Relaxed structures: R-3m RbErO2(10-14) on Fd-3m C(110)

1 cell of RbErO2(10-14) on 3 of C(110), with [1-210] along [001]; the film is strained by +3.9% and −0.4% in the plane and −0.5% along its normal. The learned potential PET-MAD placed the film on the substrate, for up to three pairs of terminations. DFT then relaxed up to 6 Å on each side of the interface, with the rest of the substrate held and the rest of the film rigid, and the same atoms of each slab alone.

The strained slab of R-3m RbErO2(10-14) alone (8 Er, 16 O and 8 Rb atoms), relaxed in r2SCAN+rVV10:
32
Lattice="0 3.5588 0 -7.5494 0 0 0 0 32" pbc="T T F"
Rb -1.27 0.998 6.863
O -3.702 2.776 7.106
Er -5.034 0.998 7.367
O -6.561 2.775 7.462
O -5.199 0.997 9.481
Er -6.7 2.776 9.7
Rb -2.819 2.782 9.705
O -0.565 0.998 9.96
O -6.702 2.752 11.966
Rb -4.414 1.018 12.226
Er -0.637 1.014 12.224
O -2.126 2.838 12.483
O -0.694 0.973 14.483
Rb -5.955 2.797 14.743
Er -2.178 2.794 14.741
O -3.667 1.059 14.999
O -2.235 2.752 17
Rb -7.496 1.018 17.26
Er -3.719 1.014 17.258
O -5.208 2.838 17.516
O -3.776 0.973 19.517
Er -5.26 2.794 19.775
Rb -1.488 2.797 19.777
O -6.749 1.059 20.033
O -5.324 2.815 22.072
Er -6.755 1.034 22.357
Rb -3.092 1.032 22.361
O -0.735 2.814 22.575
O -6.897 1.032 24.622
Er -0.905 2.815 24.735
O -2.267 1.03 24.998
Rb -4.636 2.812 25.282
